Relaxed structures: I4/m Nb5Se4(110) on Fm-3m Cu(111)

4 cells of Nb5Se4(110) on 17 of Cu(111), with [001] along [2-31]; the film is strained by +1.0% and −3.8% in the plane and +1.2% along its normal. The learned potential PET-MAD placed the film on the substrate, for up to three pairs of terminations. DFT then relaxed up to 6 Å on each side of the interface, with the rest of the substrate held and the rest of the film rigid, and the same atoms of each slab alone.

The interface (102 Cu, 40 Nb and 32 Se atoms), relaxed in r2SCAN+rVV10:
174
Lattice="-1.262 6.5574 0 -13.8817 -2.1858 0 0 0 38.4" pbc="T T F"
Cu -12.619 -1.462 7.105
Cu -10.095 -1.462 7.105
Cu -13.881 0.724 7.105
Cu -11.357 0.724 7.105
Cu -8.833 0.724 7.105
Cu -6.309 0.724 7.105
Cu -3.785 0.724 7.105
Cu -1.261 0.724 7.105
Cu -12.619 2.91 7.105
Cu -10.095 2.91 7.105
Cu -7.571 2.909 7.105
Cu -5.047 2.91 7.105
Cu -2.523 2.909 7.105
Cu -8.833 5.095 7.105
Cu -6.309 5.095 7.105
Cu -3.785 5.095 7.105
Cu -1.261 5.095 7.105
Cu -13.882 -0.734 9.132
Cu -11.358 -0.734 9.132
Cu -8.834 -0.734 9.132
Cu -6.31 -0.734 9.132
Cu -12.62 1.452 9.132
Cu -10.096 1.452 9.132
Cu -7.572 1.452 9.132
Cu -5.048 1.452 9.132
Cu -2.524 1.452 9.132
Cu -13.882 3.638 9.132
Cu -11.358 3.638 9.132
Cu -8.834 3.638 9.132
Cu -6.31 3.638 9.132
Cu -3.786 3.638 9.132
Cu -1.262 3.638 9.132
Cu -5.048 5.824 9.132
Cu -2.524 5.824 9.132
Cu -13.877 -2.184 11.165
Cu -12.615 0.002 11.165
Cu -10.091 0.002 11.165
Cu -7.567 0.002 11.165
Cu -5.043 0.002 11.165
Cu -2.519 0.002 11.165
Cu -13.877 2.188 11.165
Cu -11.353 2.188 11.165
Cu -8.829 2.188 11.165
Cu -6.305 2.188 11.165
Cu -3.781 2.188 11.165
Cu -1.257 2.188 11.165
Cu -12.615 4.374 11.165
Cu -10.091 4.374 11.165
Cu -7.567 4.374 11.165
Cu -5.043 4.374 11.165
Cu -2.519 4.374 11.165
Cu -12.609 -1.453 13.21
Cu -10.092 -1.458 13.218
Cu -13.876 0.744 13.203
Cu -11.358 0.736 13.213
Cu -8.83 0.727 13.216
Cu -6.299 0.733 13.212
Cu -3.789 0.731 13.218
Cu -1.258 0.732 13.216
Cu -12.609 2.924 13.222
Cu -10.09 2.917 13.229
Cu -7.564 2.924 13.209
Cu -5.039 2.919 13.222
Cu -2.521 2.92 13.222
Cu -8.825 5.107 13.219
Cu -6.294 5.106 13.224
Cu -3.783 5.105 13.229
Cu -1.26 5.115 13.214
Cu -13.864 -0.72 15.226
Cu -2.521 1.443 15.249
Cu -7.56 1.454 15.233
Cu -1.252 3.666 15.244
Cu -8.828 -0.751 15.266
Cu -11.345 -0.717 15.255
Cu -6.282 -0.731 15.263
Cu -10.091 1.438 15.262
Cu -12.619 1.475 15.27
Cu -5.044 1.465 15.272
Cu -11.323 3.64 15.293
Cu -8.818 3.646 15.265
Cu -6.295 3.648 15.272
Cu -3.762 3.645 15.287
Cu -13.866 3.651 15.271
Cu -5.02 5.843 15.301
Cu -2.521 5.833 15.281
Cu -1.273 2.205 17.212
Cu -12.621 0.009 17.261
Cu -10.047 -0.025 17.328
Cu -7.579 -0.015 17.252
Cu -5.036 0.004 17.306
Cu -0.006 0.027 17.288
Cu -13.909 2.198 17.348
Cu -11.319 2.169 17.311
Cu -8.837 2.154 17.267
Cu -6.33 2.181 17.294
Cu -3.749 2.163 17.292
Cu -12.555 4.373 17.262
Cu -7.585 4.358 17.334
Cu -4.976 4.386 17.296
Cu -2.458 0.021 17.447
Cu -2.499 4.377 17.374
Cu -10.043 4.343 17.453
Se -12.113 -1.438 19.426
Se -6.098 4.552 19.445
Se -5.73 1.269 19.573
Se -12.953 1.79 19.594
Nb -7.273 -0.924 19.732
Nb -0.65 1.781 19.683
Nb -8.029 2.763 19.722
Nb -1.374 5.458 19.764
Se -2.386 0.022 20.344
Se -9.486 0.59 20.331
Se -2.869 3.316 20.33
Se -10.287 3.86 20.353
Nb -4.665 -0.331 21.487
Nb -11.881 0.213 21.491
Nb -5.289 3.063 21.491
Nb -12.582 3.613 21.49
Nb -13.853 -1.737 22.046
Nb -7.223 0.994 21.977
Nb -14.481 1.528 21.976
Nb -7.861 4.265 22.045
Nb -9.775 2.24 22.447
Nb -9.148 -1.025 22.461
Nb -2.52 1.698 22.452
Nb -3.151 4.974 22.45
Se -4.899 1.395 23.521
Se -12.157 1.944 23.516
Se -11.492 -1.33 23.595
Se -5.501 4.683 23.585
Nb -6.462 -0.569 24.285
Nb -13.719 -0.023 24.285
Nb -7.093 2.71 24.285
Nb -14.349 3.256 24.285
Se -1.572 0.16 24.407
Se -8.828 0.706 24.407
Se -2.203 3.438 24.407
Se -9.459 3.985 24.407
Se -5.363 -0.373 26.637
Se -12.619 0.173 26.637
Se -5.994 2.905 26.637
Se -13.25 3.452 26.637
Nb -0.47 0.358 26.765
Nb -7.726 0.904 26.765
Nb -1.101 3.636 26.765
Nb -8.357 4.183 26.765
Se -9.32 -1.075 27.42
Se -2.695 1.657 27.42
Se -9.951 2.204 27.42
Se -3.326 4.936 27.42
Nb -11.639 -1.358 28.616
Nb -5.013 1.375 28.616
Nb -12.27 1.921 28.616
Nb -5.644 4.653 28.616
Nb -6.99 -0.663 29.003
Nb -14.247 -0.116 29.003
Nb -7.621 2.616 29.003
Nb -14.878 3.162 29.003
Nb -2.29 0.054 29.489
Nb -9.546 0.601 29.489
Nb -2.921 3.333 29.489
Nb -10.177 3.879 29.489
Se -4.504 -0.209 30.756
Se -11.761 0.337 30.756
Se -5.135 3.069 30.756
Se -12.392 3.616 30.756
Nb -13.386 -1.655 31.026
Nb -6.761 1.078 31.026
Nb -14.017 1.624 31.026
Nb -7.392 4.356 31.026
Se -8.413 -0.917 31.462
Se -1.787 1.815 31.462
Se -9.044 2.362 31.462
Se -2.418 5.094 31.462

The strained slab of I4/m Nb5Se4(110) alone (40 Nb and 32 Se atoms), relaxed in r2SCAN+rVV10:
72
Lattice="-1.262 6.5574 0 -13.8817 -2.1858 0 0 0 25.6" pbc="T T F"
Se -12.362 -1.477 6.827
Se -6.377 4.508 6.831
Se -5.908 1.225 6.862
Se -13.174 1.758 6.859
Nb -7.447 -0.903 7.304
Se -2.569 -0.012 7.305
Nb -0.814 1.824 7.299
Nb -8.148 2.667 7.299
Se -10.455 3.797 7.293
Nb -1.522 5.412 7.3
Se -9.653 0.553 7.515
Se -3.021 3.284 7.511
Nb -4.671 -0.262 8.808
Nb -11.888 0.294 8.785
Nb -5.255 3 8.783
Nb -12.555 3.547 8.805
Nb -7.19 0.997 9.322
Nb -14.448 1.537 9.319
Nb -13.746 -1.724 9.369
Nb -7.75 4.274 9.367
Nb -9.088 -1.087 9.6
Nb -2.477 1.651 9.608
Nb -9.754 2.3 9.604
Nb -3.117 5.031 9.6
Se -4.837 1.412 10.839
Se -12.097 1.951 10.838
Se -11.424 -1.316 10.856
Se -5.433 4.687 10.857
Nb -6.433 -0.568 11.556
Nb -13.69 -0.021 11.556
Nb -7.064 2.711 11.556
Nb -14.321 3.257 11.556
Se -1.543 0.161 11.678
Se -8.799 0.707 11.678
Se -2.174 3.44 11.678
Se -9.43 3.986 11.678
Se -5.334 -0.372 13.907
Se -12.59 0.174 13.907
Se -5.965 2.906 13.907
Se -13.221 3.453 13.907
Nb -0.441 0.359 14.036
Nb -7.697 0.905 14.036
Nb -1.072 3.638 14.036
Nb -8.328 4.184 14.036
Se -9.291 -1.073 14.69
Se -2.666 1.659 14.69
Se -9.922 2.205 14.69
Se -3.297 4.937 14.69
Nb -11.61 -1.357 15.887
Nb -4.985 1.376 15.887
Nb -12.241 1.922 15.887
Nb -5.616 4.654 15.887
Nb -6.962 -0.662 16.274
Nb -14.218 -0.115 16.274
Nb -7.593 2.617 16.274
Nb -14.849 3.163 16.274
Nb -2.261 0.055 16.76
Nb -9.517 0.602 16.76
Nb -2.892 3.334 16.76
Nb -10.148 3.881 16.76
Se -4.476 -0.208 18.027
Se -11.732 0.338 18.027
Se -5.106 3.071 18.027
Se -12.363 3.617 18.027
Nb -13.357 -1.653 18.297
Nb -6.732 1.079 18.297
Nb -13.988 1.625 18.297
Nb -7.363 4.358 18.297
Se -8.384 -0.916 18.732
Se -1.759 1.817 18.732
Se -9.015 2.363 18.732
Se -2.39 5.095 18.732
